Relaxed structures from a DFT study of the coincidence interface of B20 CoSi(001) with Ta-terminated WC-type TaN(0001)

They can include metastable forms and reference structures, such as a clean host or a free molecule. Learned potentials proposed many of the starting structures, and made any amorphous part.

A slab (Co64N63Si64Ta84), relaxed in r2SCAN with the first 42 atoms held:
275
Lattice="8.7644 0 0 -4.3822 17.5288 0 0 0 31.305" pbc="T T F"
N 0 0 23.863
N 2.921 0 23.863
N 5.843 0 23.863
N 1.461 2.504 23.863
N 4.382 2.504 23.863
N 7.304 2.504 23.863
N 0 5.008 23.863
N 2.921 5.008 23.863
N 5.843 5.008 23.863
N -1.461 7.512 23.863
N 1.461 7.512 23.863
N 4.382 7.512 23.863
N 0 10.016 23.863
N 2.921 10.016 23.863
N 5.843 10.016 23.863
N -1.461 12.521 23.863
N 1.461 12.521 23.863
N 4.382 12.521 23.863
N -2.921 15.025 23.863
N 0 15.025 23.863
N 2.921 15.025 23.863
Ta 0 1.669 25.305
Ta 2.921 1.669 25.305
Ta 5.843 1.669 25.305
Ta 1.461 4.174 25.305
Ta 4.382 4.174 25.305
Ta 7.304 4.174 25.305
Ta 0 6.678 25.305
Ta 2.921 6.678 25.305
Ta 5.843 6.678 25.305
Ta -1.461 9.182 25.305
Ta 1.461 9.182 25.305
Ta 4.382 9.182 25.305
Ta -2.921 11.686 25.305
Ta 0 11.686 25.305
Ta 2.921 11.686 25.305
Ta -1.461 14.19 25.305
Ta 1.461 14.19 25.305
Ta 4.382 14.19 25.305
Ta -2.921 16.694 25.305
Ta 0 16.694 25.305
Ta 2.921 16.694 25.305
Si -0.543 3.173 7.137
Si 3.841 3.165 7.126
Co 3.034 0.969 7.222
Co 7.417 0.974 7.225
Co -1.34 5.412 7.18
Co 3.042 5.408 7.176
Si -0.539 7.62 7.177
Si 3.845 7.618 7.167
Si -0.542 16.306 7.236
Si 3.839 16.309 7.24
Co -1.349 9.819 7.281
Co 3.034 9.818 7.282
Si -0.538 11.983 7.277
Si 3.845 11.984 7.276
Co -1.355 14.146 7.322
Co 3.029 14.147 7.326
Si 5.24 5.475 7.742
Si 0.844 1.038 7.796
Si 5.229 1.037 7.789
Si 0.854 5.472 7.751
Si 0.845 9.871 7.839
Si 5.23 9.874 7.836
Si -3.544 14.207 7.886
Si 0.838 14.205 7.881
Co 1.689 3.213 7.955
Co 6.072 3.211 7.956
Co 1.69 7.643 8.005
Co 6.073 7.643 8.01
Co -2.694 12.003 8.13
Co 1.688 12.003 8.124
Co -2.696 16.343 8.078
Co 1.687 16.341 8.075
Co -0.451 4.131 9.244
Co 3.95 4.132 9.225
Si 3.06 6.304 9.25
Si 3.049 1.893 9.275
Si 7.437 1.895 9.287
Si -1.323 6.3 9.265
Co -0.453 8.535 9.323
Co 3.947 8.538 9.314
Co -0.441 17.269 9.343
Co 3.933 17.268 9.349
Si -1.328 10.684 9.4
Si 3.06 10.69 9.395
Co -0.449 12.907 9.421
Co 3.94 12.907 9.424
Si -1.335 15.049 9.41
Si 3.055 15.053 9.418
Si 1.678 4.12 10.029
Co 5.205 1.948 10.137
Co 0.797 1.959 10.14
Si 6.084 4.106 10.053
Co 0.793 6.363 10.122
Co 5.197 6.364 10.119
Si 1.684 8.514 10.123
Si 6.082 8.511 10.145
Si -2.696 12.885 10.249
Si 1.689 12.878 10.245
Si 1.695 17.239 10.169
Si -2.71 17.257 10.16
Co 0.795 10.738 10.269
Co 5.187 10.746 10.282
Co -3.582 15.123 10.299
Co 0.807 15.107 10.282
Co 2.996 5.425 11.346
Co 7.393 1.049 11.446
Co 2.985 1.052 11.438
Si 3.889 3.274 11.388
Co 7.394 5.417 11.382
Si -0.509 3.279 11.505
Si 3.89 7.663 11.49
Co -1.38 9.795 11.542
Co 2.986 9.799 11.513
Si -0.517 7.645 11.559
Co -1.397 14.202 11.595
Co 2.996 14.202 11.584
Si -0.507 16.434 11.574
Si -0.512 12.041 11.659
Si 3.874 12.046 11.672
Si 3.879 16.458 11.666
Co 1.724 3.267 12.23
Si 0.821 5.448 12.231
Si 5.298 5.489 12.202
Si 0.805 1.148 12.342
Si 5.275 1.126 12.293
Co 6.168 3.213 12.328
Co 1.703 7.597 12.313
Co 6.153 7.57 12.404
Si 0.835 9.813 12.386
Si 5.267 9.846 12.383
Si -3.548 14.278 12.45
Si 0.866 14.257 12.438
Co -2.66 16.453 12.445
Co -2.634 11.988 12.525
Co 1.732 11.962 12.485
Co 1.775 16.401 12.487
Co 3.994 4.198 13.412
Si 3.037 2.013 13.622
Si 3.042 6.286 13.599
Co 3.932 8.526 13.615
Co -0.453 17.408 13.618
Co -0.507 4.211 13.692
Co -0.475 8.495 13.782
Co -0.472 12.98 13.804
Co 3.886 12.98 13.839
Si -1.342 15.188 13.894
Co 3.905 17.457 13.899
Si 3.038 10.615 13.972
Si -1.333 10.71 14.08
Si -1.355 6.311 14.242
Si 3.024 15.144 14.168
Si 7.401 2.109 14.279
Si 1.976 4.213 14.284
Co 5.047 2.136 14.445
Si 6.014 4.242 14.382
Co 0.94 6.203 14.426
Co 5.051 6.329 14.44
Si 1.801 0.045 14.476
Co 0.939 2.229 14.475
Si 1.793 8.32 14.457
Si 6.011 8.42 14.513
Si 1.625 17.493 14.517
Co 0.855 10.534 14.63
Co 5.213 10.666 14.628
Si 1.652 12.825 14.565
Si -2.713 13.008 14.564
Co 0.762 15.23 14.617
Co -3.492 15.293 14.636
Ta 2.908 1.643 16.499
Ta 4.355 4.19 16.465
Ta 2.913 6.68 16.496
Ta -0.01 1.589 16.624
Ta 7.34 4.119 16.605
Ta -0.012 6.719 16.631
Ta 4.348 9.177 16.583
Ta -1.428 9.282 16.571
Ta 2.942 11.674 16.575
Ta 0.015 11.789 16.628
Ta 4.372 14.121 16.632
Ta -1.439 14.218 16.553
Ta 2.937 16.626 16.604
Ta -0.002 16.736 16.59
Ta 5.864 1.649 16.662
Ta 1.423 4.192 16.659
Ta 5.887 6.699 16.657
Ta 1.476 9.27 16.738
Ta 1.493 14.218 16.723
Ta -2.921 11.698 16.759
Ta -2.965 16.651 16.751
N 4.378 2.507 18.021
N 2.924 5.019 18.024
N 5.846 4.997 18.034
N 2.916 0.003 18.086
N 1.459 2.476 18.051
N 7.318 2.506 18.104
N -0.017 5.046 18.095
N 1.465 7.521 18.082
N 4.391 7.514 18.068
N -1.456 7.557 18.092
N 2.944 10.025 18.115
N 5.844 10.004 18.096
N -0.007 10.06 18.111
N -1.45 12.548 18.124
N 1.464 12.515 18.119
N -2.916 14.984 18.108
N -0.002 15.045 18.086
N 2.941 15.009 18.141
N 1.457 17.503 18.092
N 4.378 17.498 18.147
N 4.394 12.503 18.153
Ta 0.001 1.67 19.531
Ta 2.923 1.675 19.49
Ta 5.84 1.671 19.522
Ta 1.46 4.176 19.507
Ta 4.381 4.175 19.472
Ta 7.303 4.177 19.514
Ta 0.001 6.69 19.524
Ta 2.925 6.679 19.49
Ta 5.844 6.679 19.516
Ta -1.457 9.188 19.526
Ta 1.464 9.184 19.55
Ta 4.388 9.177 19.525
Ta 0.004 11.696 19.545
Ta 2.927 11.688 19.54
Ta -1.453 14.196 19.531
Ta -0.001 16.701 19.522
Ta 2.92 16.694 19.539
Ta -2.914 11.685 19.566
Ta 1.464 14.192 19.557
Ta 4.387 14.185 19.552
Ta -2.917 16.692 19.556
N 2.925 5.009 20.95
N 2.926 0.01 20.974
N 5.842 0.003 20.978
N 8.762 0.003 20.987
N 1.465 2.507 20.963
N 4.379 2.511 20.953
N 7.303 2.51 20.973
N 0.001 5.01 20.967
N 5.839 5.006 20.958
N -1.46 7.514 20.973
N 1.467 7.508 20.972
N 4.381 7.508 20.964
N -0.001 10.019 20.985
N 2.928 10.017 20.984
N 5.845 10.009 20.985
N -1.455 12.527 20.992
N 1.465 12.519 20.992
N 4.381 12.519 20.995
N -2.916 15.022 20.991
N -0.001 15.032 20.984
N 2.925 15.029 20.993
Ta 0.001 1.675 22.428
Ta 2.922 1.676 22.419
Ta 5.842 1.675 22.423
Ta 1.462 4.177 22.419
Ta 4.382 4.176 22.412
Ta 7.303 4.177 22.423
Ta 0.001 6.678 22.426
Ta 2.923 6.676 22.418
Ta 5.842 6.677 22.422
Ta -1.46 9.181 22.431
Ta 1.462 9.181 22.433
Ta 4.383 9.18 22.429
Ta -2.92 11.686 22.439
Ta 0.001 11.688 22.437
Ta 2.923 11.686 22.437
Ta -1.459 14.194 22.435
Ta 1.461 14.194 22.437
Ta 4.384 14.193 22.439
Ta -2.92 16.7 22.435
Ta 0 16.701 22.429
Ta 2.921 16.7 22.434

A periodic cell (Co80N63Si80Ta84), relaxed in r2SCAN with the first 74 atoms held:
307
Lattice="8.7644 0 0 -4.3822 17.5288 0 -0.3116 -1.0505 22.454" pbc="T T T"
Co 3.882 3.992 0.89
Co -0.502 4.121 0.895
Co 3.947 8.681 0.932
Co -0.561 8.758 0.916
Si 7.466 1.862 1.018
Si 3.067 6.29 0.964
Si -1.336 6.476 0.972
Si 2.982 1.716 1.051
Si 3.086 10.933 1.058
Si -1.466 11.014 1.098
Co 4.055 13.082 1.143
Co -0.606 13.179 1.119
Co -0.593 17.106 1.129
Co 4.016 17.264 1.109
Si 3.081 15.164 1.207
Si 1.692 13.062 1.294
Si -1.637 15.138 1.313
Si 1.684 17.248 1.293
Si 1.688 8.6 1.386
Si 1.69 4.043 1.516
Si 6.053 4.155 1.472
Co 0.833 6.434 1.693
Co 5.19 6.435 1.736
Si 6.054 8.641 1.663
Co 0.816 10.894 1.702
Co 5.2 1.917 1.754
Co 0.803 1.946 1.877
Co 0.853 15.151 1.911
Si -2.711 17.23 1.912
Co 5.17 10.843 1.964
Si -2.705 12.961 1.981
Co -3.662 15.147 2.168
N -0.018 4.941 19.824
N 5.825 4.983 19.849
N -0.019 -0.039 19.93
N 2.909 -0.026 19.919
N 5.828 0.007 19.919
N 7.292 2.448 19.887
N 1.429 2.474 19.86
N 4.379 2.505 19.873
N 2.913 4.954 19.852
N -1.473 7.415 19.881
N 1.437 7.44 19.85
N 4.38 7.473 19.905
N 0.001 9.927 19.87
N 2.921 9.933 19.929
N -2.922 9.959 19.932
N 1.44 12.474 19.94
N 0.008 15.025 19.948
N -1.463 12.439 19.987
N 4.381 12.469 20.021
N -2.93 14.991 20.011
N 2.909 14.967 20.005
Ta 2.89 1.722 21.249
Ta -1.467 4.138 21.221
Ta 7.263 -0.847 21.348
Ta 4.364 4.226 21.343
Ta 2.886 6.648 21.263
Ta -1.422 9.074 21.257
Ta 4.372 -0.806 21.391
Ta 0.023 1.628 21.392
Ta 5.803 1.726 21.432
Ta 1.437 4.118 21.404
Ta 0.008 6.552 21.356
Ta 5.821 6.644 21.438
Ta 1.441 9.048 21.412
Ta 4.381 9.159 21.421
Ta 0.008 11.543 21.408
Ta 2.894 11.606 21.377
Ta 1.414 14.095 21.444
Ta -1.439 14.159 21.378
Ta 1.46 -0.855 21.519
Ta -2.907 11.592 21.541
Ta 4.412 14.145 21.573
Co -1.404 5.437 3.003
Co 2.989 5.399 3.033
Co 7.335 0.995 3.12
Si 3.882 3.24 3.118
Si -0.536 3.277 3.12
Si -0.496 7.73 3.096
Si 3.855 7.708 3.105
Co 2.944 9.843 3.093
Co -1.389 9.893 3.133
Co 3.018 1.012 3.208
Si -0.47 12.106 3.256
Si 3.822 12.084 3.3
Co 2.936 14.165 3.272
Si -0.488 16.393 3.332
Co -1.39 14.212 3.369
Si 3.794 16.44 3.354
Si 0.845 5.486 3.845
Si 5.237 5.482 3.861
Si 0.838 9.901 3.917
Si 0.825 1.08 4.024
Si 5.239 1.056 3.969
Co 1.734 3.221 3.987
Co 6.108 3.216 3.965
Co 1.721 7.649 3.967
Co 6.117 7.651 3.962
Si 5.227 9.883 4.013
Si 0.845 14.228 4.099
Co -2.655 12.012 4.174
Co 1.705 12.006 4.169
Si -3.559 14.237 4.211
Co -2.66 16.372 4.216
Co 1.709 16.354 4.194
Co -0.479 4.172 5.221
Co 3.928 4.164 5.224
Si 3.036 6.311 5.249
Si -1.34 6.318 5.262
Co -0.48 8.566 5.266
Co 3.907 8.551 5.275
Co 3.921 -0.217 5.429
Co 8.278 -0.216 5.43
Si 3.032 1.919 5.363
Si 7.407 1.921 5.355
Si -1.334 10.692 5.435
Si 3.026 10.678 5.424
Co -0.474 12.92 5.471
Co 3.891 12.909 5.468
Si -1.348 15.069 5.55
Si 3.017 15.059 5.537
Si 1.647 4.131 6.073
Si 6.063 4.113 6.088
Co 0.776 6.369 6.122
Co 5.186 6.374 6.12
Si 1.655 8.507 6.127
Co 0.775 1.98 6.214
Co 5.197 1.965 6.212
Si 6.064 8.503 6.154
Si 1.637 -0.259 6.291
Si 6.045 -0.281 6.29
Co 0.779 10.728 6.298
Co 5.166 10.737 6.306
Si -2.719 12.868 6.34
Si 1.66 12.862 6.326
Co -3.61 15.124 6.411
Co 0.789 15.107 6.391
Si 3.866 3.298 7.429
Co -1.392 5.432 7.389
Co 2.974 5.44 7.359
Co 2.964 1.074 7.522
Co 7.364 1.072 7.525
Si -0.534 3.307 7.55
Si 3.869 7.673 7.488
Co 2.959 9.79 7.532
Si -0.538 7.654 7.56
Co -1.404 9.786 7.554
Si -0.532 12.031 7.717
Si 3.849 12.031 7.726
Co -1.425 14.194 7.684
Co 2.964 14.188 7.672
Si -0.531 16.449 7.681
Si 3.845 16.467 7.759
Si 5.273 5.505 8.219
Co 1.702 3.291 8.283
Si 0.794 5.471 8.256
Co 1.675 7.61 8.321
Si 5.243 1.148 8.382
Si 0.781 1.173 8.418
Co 6.144 3.237 8.377
Co 6.13 7.581 8.415
Si 0.81 9.815 8.416
Si 5.251 9.847 8.411
Co 1.702 11.952 8.545
Si 0.838 14.249 8.528
Si -3.574 14.273 8.543
Co -2.687 16.46 8.543
Co -2.657 11.978 8.585
Co 1.737 16.408 8.571
Co 3.97 4.221 9.448
Si 3.024 6.308 9.594
Co 3.918 8.534 9.626
Co 3.896 -0.099 9.731
Si 3.017 2.041 9.701
Co -0.525 4.237 9.736
Co -0.5 8.503 9.802
Co 8.249 -0.058 9.943
Co -0.5 12.966 9.877
Co 3.863 12.958 9.901
Si 3.022 10.614 10.017
Si -1.37 15.194 10.002
Si -1.351 10.704 10.144
Si -1.374 6.337 10.25
Si 2.996 15.123 10.228
Si 7.38 2.121 10.307
Si 1.953 4.256 10.321
Si 5.998 4.288 10.413
Co 5.044 2.173 10.514
Co 0.912 2.26 10.537
Co 0.927 6.247 10.46
Co 5.018 6.353 10.463
Si 1.792 8.345 10.466
Si 5.991 8.423 10.54
Si 5.985 -0.048 10.595
Si 1.734 0.062 10.562
Si 1.629 12.801 10.636
Si -2.74 12.986 10.638
Co 0.84 10.517 10.677
Co 5.195 10.656 10.678
Co 0.745 15.202 10.701
Co -3.531 15.278 10.72
Ta 2.903 1.592 12.545
Ta 4.342 4.152 12.497
Ta 2.896 6.628 12.516
Ta 7.321 4.053 12.625
Ta 4.329 9.141 12.62
Ta -1.446 9.245 12.617
Ta 2.927 11.637 12.641
Ta -1.453 14.17 12.635
Ta -0.019 1.52 12.662
Ta 5.849 1.59 12.716
Ta 1.399 4.138 12.688
Ta 5.874 6.648 12.677
Ta -0.041 6.664 12.66
Ta 0.002 11.749 12.698
Ta 4.358 14.077 12.719
Ta 2.93 16.569 12.667
Ta -0.01 16.679 12.67
Ta 1.46 9.227 12.778
Ta -2.937 11.661 12.83
Ta 1.483 14.174 12.806
Ta -2.965 16.593 12.828
N 2.907 4.973 14.048
N 1.445 2.421 14.086
N 7.306 2.444 14.14
N 4.362 2.454 14.061
N 5.828 4.947 14.059
N -0.036 4.993 14.118
N -1.473 7.515 14.121
N 1.447 7.476 14.106
N 4.375 7.473 14.092
N -0.012 -0.092 14.211
N 2.907 -0.054 14.155
N 5.83 -0.083 14.158
N -0.02 10.021 14.161
N 2.928 9.986 14.164
N 5.829 9.965 14.152
N -1.464 12.504 14.203
N 1.452 12.471 14.197
N 4.383 12.46 14.237
N -2.93 14.932 14.199
N -0.013 14.991 14.171
N 2.933 14.957 14.226
Ta 2.909 1.622 15.531
Ta 1.445 4.126 15.527
Ta 4.367 4.126 15.493
Ta 7.288 4.125 15.531
Ta -0.014 6.644 15.544
Ta 2.911 6.635 15.509
Ta 5.829 6.635 15.538
Ta -0.012 1.614 15.571
Ta 5.828 1.617 15.567
Ta -1.472 9.145 15.567
Ta 1.452 9.141 15.59
Ta 4.374 9.135 15.571
Ta -2.926 11.642 15.649
Ta 2.916 11.643 15.617
Ta -0.008 11.651 15.616
Ta -1.465 14.146 15.623
Ta 1.454 14.142 15.645
Ta -2.928 16.636 15.636
Ta -0.012 16.647 15.595
Ta 2.911 16.639 15.612
Ta 4.377 14.135 15.653
N 2.911 -0.046 17.038
N 5.831 -0.045 17.042
N 1.448 2.459 16.99
N 4.368 2.465 16.982
N 7.29 2.452 17
N -0.01 4.96 16.976
N 2.91 4.961 16.96
N 5.823 4.963 16.969
N -1.476 7.462 16.995
N 1.452 7.463 16.991
N 4.371 7.465 16.992
N -0.008 9.971 17.032
N 2.919 9.969 17.041
N 5.83 9.967 17.046
N -0.011 -0.053 17.056
N -1.469 12.478 17.083
N 1.456 12.473 17.074
N 4.375 12.474 17.098
N -2.93 14.971 17.097
N -0.011 14.982 17.073
N 2.918 14.973 17.091
Ta 2.909 1.631 18.433
Ta -1.479 4.127 18.409
Ta 1.448 4.13 18.429
Ta 4.369 4.137 18.418
Ta -0.013 6.622 18.431
Ta 2.912 6.627 18.417
Ta 5.827 6.631 18.447
Ta 4.372 -0.866 18.497
Ta -0.015 1.623 18.464
Ta 5.828 1.633 18.466
Ta -1.472 9.124 18.452
Ta 1.456 9.128 18.472
Ta 4.376 9.133 18.485
Ta -0.006 11.634 18.506
Ta 2.917 11.635 18.517
Ta -1.466 14.145 18.535
Ta 1.453 14.146 18.533
Ta -2.933 16.65 18.533
Ta 2.91 16.651 18.505
Ta -2.929 11.638 18.55
Ta 4.376 14.142 18.574

A slab (Co80N63Si80Ta84), relaxed in r2SCAN with the first 74 atoms held:
307
Lattice="8.7644 0 0 -4.3822 17.5288 0 0 0 33.677" pbc="T T F"
N -0.018 4.941 13.828
N 5.828 0.007 13.922
N 7.292 2.448 13.89
N 1.429 2.474 13.863
N 4.379 2.505 13.876
N 2.913 4.954 13.855
N 5.825 4.983 13.852
N -1.473 7.415 13.885
N 1.437 7.44 13.853
N 4.38 7.473 13.908
N 0.001 9.927 13.873
N 2.921 9.933 13.932
N 5.843 9.959 13.935
N 1.44 12.474 13.943
N -1.473 17.503 13.922
N 4.363 17.49 13.933
N -1.463 12.439 13.99
N 4.381 12.469 14.024
N -2.93 14.991 14.014
N 0.008 15.025 13.952
N 2.909 14.967 14.008
Ta 7.297 4.138 15.224
Ta 2.89 1.722 15.253
Ta 4.364 4.226 15.346
Ta 2.886 6.648 15.266
Ta -1.422 9.074 15.26
Ta 0.023 1.628 15.396
Ta 5.803 1.726 15.435
Ta 1.437 4.118 15.408
Ta 0.008 6.552 15.359
Ta 5.821 6.644 15.441
Ta 1.441 9.048 15.415
Ta 4.381 9.159 15.424
Ta 0.008 11.543 15.411
Ta 2.894 11.606 15.38
Ta 1.414 14.095 15.448
Ta -1.439 14.159 15.381
Ta -0.01 16.722 15.394
Ta 2.881 16.682 15.351
Ta 5.858 11.592 15.544
Ta -2.922 16.674 15.523
Ta 4.412 14.145 15.576
Co 3.571 2.941 17.347
Co 7.95 3.071 17.353
Si 2.756 5.24 17.421
Si 7.116 5.425 17.429
Co 3.635 7.631 17.389
Co -0.873 7.708 17.373
Si 2.671 0.666 17.508
Si 7.155 0.812 17.476
Si 2.774 9.882 17.515
Si -1.777 9.964 17.555
Co 3.743 12.031 17.6
Co -0.918 12.128 17.576
Co -0.904 16.055 17.587
Co 3.705 16.214 17.566
Si 2.769 14.113 17.664
Si 1.377 7.549 17.843
Si 1.381 12.011 17.751
Si -1.949 14.087 17.77
Si 1.373 16.198 17.75
Si 5.741 3.105 17.93
Si 1.378 2.992 17.973
Si 5.742 7.591 18.12
Co 4.888 0.867 18.211
Co 0.522 5.383 18.151
Co 4.878 5.384 18.193
Co 0.504 9.844 18.159
Co 0.491 0.895 18.334
Co 4.858 9.792 18.422
Si 5.748 11.91 18.438
Co 0.541 14.1 18.369
Si -3.023 16.18 18.37
Co 4.791 14.097 18.625
Ta -0.011 1.606 6.679
Ta 2.91 1.607 6.677
Ta 5.832 1.607 6.678
Ta 1.45 4.121 6.658
Ta 4.371 4.121 6.658
Ta 7.293 4.12 6.657
Ta -0.01 6.639 6.66
Ta 2.912 6.639 6.662
Ta 5.832 6.639 6.663
Ta -1.471 9.151 6.685
Ta 1.452 9.151 6.684
Ta 4.373 9.151 6.688
Ta -0.01 11.651 6.711
Ta 2.913 11.651 6.715
Ta 5.833 11.651 6.717
Ta -1.471 14.142 6.725
Ta 1.452 14.142 6.723
Ta 4.373 14.141 6.729
Ta -2.932 16.633 6.71
Ta -0.01 16.633 6.706
Ta 2.912 16.633 6.709
N 1.449 2.449 8.14
N 4.371 2.449 8.14
N 7.293 2.448 8.14
N -0.011 4.961 8.126
N 2.911 4.962 8.127
N 5.832 4.962 8.128
N -1.471 7.473 8.138
N 1.451 7.473 8.138
N 4.372 7.474 8.141
N -0.009 9.979 8.166
N 2.914 9.98 8.17
N 5.833 9.98 8.171
N -1.471 12.477 8.195
N 1.453 12.477 8.193
N 4.374 12.478 8.199
N -2.932 14.971 8.2
N -0.01 14.971 8.194
N 2.914 14.971 8.198
N -1.473 17.47 8.171
N 1.451 17.47 8.171
N 4.372 17.469 8.173
Ta 1.449 4.127 9.543
Ta 4.371 4.128 9.544
Ta 7.292 4.127 9.541
Ta -0.011 6.635 9.546
Ta 2.912 6.636 9.548
Ta -0.012 1.618 9.567
Ta 2.91 1.62 9.564
Ta 5.832 1.619 9.567
Ta 5.832 6.637 9.551
Ta -1.471 9.142 9.572
Ta 1.452 9.142 9.573
Ta 4.373 9.143 9.58
Ta -0.009 11.645 9.604
Ta 2.914 11.645 9.61
Ta 5.834 11.646 9.616
Ta -1.471 14.144 9.622
Ta 1.452 14.144 9.618
Ta 4.374 14.144 9.631
Ta -2.933 16.643 9.606
Ta -0.011 16.644 9.598
Ta 2.912 16.643 9.602
N 7.291 2.449 11.006
N 1.445 2.458 11.005
N 4.374 2.459 11.006
N -0.008 4.96 10.987
N 2.908 4.96 10.99
N 5.829 4.967 10.991
N -1.474 7.462 11.004
N 1.449 7.469 11.002
N 4.375 7.471 11.011
N -0.005 9.97 11.031
N 2.915 9.971 11.042
N 5.831 9.978 11.046
N -1.475 17.476 11.043
N 1.45 17.483 11.043
N 4.374 17.476 11.05
N -1.473 12.475 11.076
N 1.453 12.477 11.067
N 4.378 12.478 11.088
N -2.934 14.976 11.088
N -0.009 14.978 11.071
N 2.915 14.972 11.08
Ta 2.909 1.627 12.444
Ta 1.448 4.129 12.441
Ta 4.37 4.137 12.436
Ta 7.287 4.126 12.417
Ta -0.012 6.623 12.436
Ta 2.912 6.63 12.431
Ta -0.015 1.62 12.467
Ta 5.83 1.63 12.472
Ta 5.829 6.634 12.458
Ta -1.472 9.128 12.454
Ta 1.455 9.131 12.473
Ta 4.376 9.137 12.49
Ta -0.007 11.636 12.503
Ta 2.917 11.637 12.514
Ta 5.835 11.64 12.544
Ta -1.467 14.144 12.533
Ta 1.453 14.145 12.528
Ta -2.934 16.648 12.529
Ta 2.91 16.648 12.503
Ta -0.01 16.66 12.499
Ta 4.375 14.142 12.568
Co 2.677 4.344 19.5
Co 7.047 4.379 19.472
Co 2.634 8.775 19.543
Si 3.573 2.195 19.595
Si 7.921 2.229 19.594
Si 3.542 6.639 19.572
Si -0.805 6.662 19.562
Co -1.698 8.828 19.584
Co 2.642 17.485 19.583
Si -0.779 11.049 19.697
Si 3.512 11.027 19.741
Co 2.624 13.112 19.714
Co -1.676 17.501 19.669
Co -1.697 13.163 19.813
Si -0.795 15.353 19.784
Si 3.489 15.402 19.803
Si 0.537 4.426 20.326
Si 4.92 4.424 20.344
Si 4.927 0.026 20.438
Co 1.416 6.572 20.444
Co 5.808 6.576 20.431
Si 0.53 8.829 20.369
Si 0.522 0.046 20.491
Co 1.426 2.176 20.474
Co 5.797 2.174 20.451
Si 4.914 8.809 20.462
Si 0.538 13.181 20.535
Co 1.4 10.942 20.594
Co 5.806 10.948 20.605
Si 4.901 13.185 20.648
Co 1.402 15.322 20.634
Co -2.965 15.334 20.66
Co 3.608 3.114 21.728
Co 7.981 3.123 21.716
Co -0.781 7.493 21.729
Co 3.594 7.477 21.741
Si 7.094 0.884 21.837
Si 2.725 5.243 21.763
Si 7.11 5.253 21.761
Si 2.728 0.883 21.856
Si -1.639 9.623 21.865
Si 2.717 9.606 21.856
Co -0.778 11.86 21.888
Co 3.579 11.851 21.886
Co -0.776 16.275 21.877
Co 3.587 16.281 21.876
Si -1.65 14.024 21.975
Si 2.71 14.01 21.95
Si 1.354 3.072 22.596
Si 5.739 3.069 22.593
Co 0.481 5.294 22.632
Co 4.869 5.296 22.634
Si 1.356 7.433 22.602
Si 5.745 7.431 22.609
Co 0.477 0.93 22.707
Co 4.874 0.928 22.705
Co 0.484 9.657 22.72
Co 4.858 9.66 22.721
Si 1.351 11.807 22.728
Si 5.739 11.807 22.741
Si -3.038 16.223 22.737
Si 1.346 16.218 22.726
Co 0.485 14.057 22.799
Co 4.852 14.06 22.812
Co 2.67 4.384 23.927
Co 7.051 4.384 23.923
Co 2.668 0.022 24.016
Co 7.048 0.021 24.012
Si 3.549 2.25 24.017
Si 7.928 2.252 24.016
Si -0.829 6.604 24
Si 3.551 6.601 24.003
Co -1.715 8.74 23.984
Co 2.665 8.738 23.986
Si -0.829 10.973 24.104
Si 3.547 10.971 24.105
Co -1.719 13.136 24.076
Co 2.66 13.133 24.072
Si -0.834 15.39 24.121
Si 3.539 15.391 24.122
Co 1.413 2.222 24.838
Co 5.797 2.222 24.84
Si 0.535 4.439 24.804
Si 4.918 4.438 24.806
Co 1.415 6.579 24.827
Co 5.798 6.578 24.828
Si 0.526 0.074 24.882
Si 4.91 0.074 24.881
Si 0.538 8.801 24.859
Si 4.92 8.799 24.86
Co 1.411 10.957 24.922
Co 5.794 10.955 24.921
Si 0.531 13.198 24.936
Si 4.911 13.197 24.941
Co -2.972 15.366 24.933
Co 1.41 15.366 24.934
Co 3.552 3.136 26.119
Co 7.934 3.138 26.117
Co -0.828 7.479 26.126
Co 3.553 7.478 26.126
Co -0.829 11.863 26.215
Co 3.553 11.862 26.215
Co -0.831 16.288 26.208
Co 3.55 16.289 26.208
Si 2.706 5.269 26.345
Si 7.088 5.27 26.344
Si 2.706 0.92 26.383
Si 7.088 0.921 26.382
Si -1.668 9.623 26.398
Si 2.715 9.622 26.398
Si -1.667 14.038 26.437
Si 2.715 14.038 26.437
Co 0.512 5.328 26.905
Co 4.895 5.328 26.908
Co 0.512 0.984 26.952
Co 4.896 0.983 26.954
Si 1.324 3.166 26.961
Si 5.707 3.165 26.964
Si 1.326 7.503 26.971
Si 5.709 7.502 26.973
Co 0.519 9.681 26.964
Co 4.901 9.681 26.966
Si 1.324 11.898 27.046
Si 5.706 11.897 27.047
Co 0.519 14.102 27.011
Co 4.902 14.103 27.013
Si -3.062 16.328 27.037
Si 1.32 16.327 27.039
